Relaxed structures: AlP/AlAs on GaAs(001)

Each layer is strained to the substrate's lattice, and an alloy is one quasirandom cell.

A superlattice of the two layers (Al12As6P6), relaxed in r2SCAN:
24
Lattice="3.9959 0 0 0 3.9959 0 0 0 32.8296" pbc="T T T"
Al 0 0 0.679
P 1.998 0 1.995
Al 1.998 1.998 3.311
P 0 1.998 4.625
Al 0 0 5.94
P 1.998 0 7.255
Al 1.998 1.998 8.572
P 0 1.998 9.889
Al 0 0 11.207
P 1.998 0 12.525
Al 1.998 1.998 13.844
P 0 1.998 15.161
Al 0 0 16.485
As 1.998 0 17.905
Al 1.998 1.998 19.325
As 0 1.998 20.746
Al 0 0 22.167
As 1.998 0 23.587
Al 1.998 1.998 25.006
As 0 1.998 26.424
Al 0 0 27.842
As 1.998 0 29.259
Al 1.998 1.998 30.675
As 0 1.998 32.094
